Relaxed point defects in BaCuSi2O6 (I41/acd)

Each is one defect in a periodic cell, named by the atoms that it adds and removes. Nearby atoms may have rearranged, and its site needn't be the most stable one. Unless it was free, the lattice is the bulk crystal's, which may come from another functional.

One O vacancy (Ba8Cu8O47Si16), relaxed in r2SCAN:
79
Lattice="-9.9707 0 0 0 -9.9707 0 14.9561 14.9561 11.2757" pbc="T T T"
Ba -7.427 -9.925 0.015
Ba -2.645 -0.062 0.008
Ba -2.347 -5.11 0.072
Ba -7.468 -4.892 0.105
O -1.864 -7.707 1.435
O -4.94 -4.339 1.406
O -6.92 -2.417 1.363
O -3.097 -2.328 1.426
O 0.109 -5.687 1.486
Cu -5.005 -2.404 1.455
O -5.1 -0.436 1.53
O 1.982 -7.789 1.559
Cu 0.052 2.111 1.627
O -3.87 -6.436 2.503
O 1.096 -3.524 2.617
O 3.488 -5.969 2.749
Si -4.986 -5.258 2.725
O -1.469 -3.937 2.669
O -1.086 -1.247 2.663
Si -0.01 -4.718 2.751
Si -2.194 -2.459 2.752
Si 2.235 -2.376 2.756
Si 0.051 -0.052 2.827
Si -2.722 2.405 2.795
O 1.511 -0.884 2.862
Si 2.764 2.528 2.92
Si -4.939 0.255 2.977
O -3.453 0.953 3.048
O 3.948 1.446 3.182
O 3.085 -2.647 4.098
O -1.934 2.758 4.15
O 5.197 5.457 4.142
Cu 5.044 -2.572 4.152
O -2.965 -2.4 4.17
Cu -0.014 2.612 4.219
O 0.115 4.576 4.215
O 4.904 -0.671 4.287
O -0.121 0.629 4.299
O 1.908 2.541 4.286
Ba 7.434 -0.069 5.649
Ba 2.459 0.108 5.616
Ba -2.383 5.018 5.603
Ba 2.563 5.064 5.593
O 6.938 2.122 7.15
O 0.39 5.605 7.148
O 1.945 7.865 7.128
O 4.645 0.624 7.164
Cu 5.038 2.528 7.167
O 3.136 2.912 7.177
O 5.439 4.427 7.216
O 8.088 7.153 7.194
Cu 0.031 7.513 7.161
O -0.343 9.411 7.177
O 1.301 1.262 8.034
O 8.719 3.798 8.069
O 3.762 6.236 8.051
O 6.289 8.795 8.101
Si 2.266 2.518 8.476
Si 7.768 2.514 8.473
Si 9.996 4.752 8.463
Si 5.024 5.285 8.516
Si 2.789 7.5 8.454
Si 7.248 7.526 8.519
Si 5.006 9.75 8.487
Si 10.013 10.269 8.487
O 11.252 3.776 8.876
O 6.269 6.274 8.945
O 3.751 8.764 8.879
O 8.759 11.246 8.915
O 9.664 5.598 9.8
O 11.91 7.139 9.775
Cu 10.013 7.523 9.803
O 8.109 7.888 9.835
O 10.412 9.417 9.794
O 5.339 10.594 9.82
O 3.086 12.128 9.816
Cu 4.989 12.505 9.818
O 6.895 12.851 9.778
O 4.639 4.459 9.855
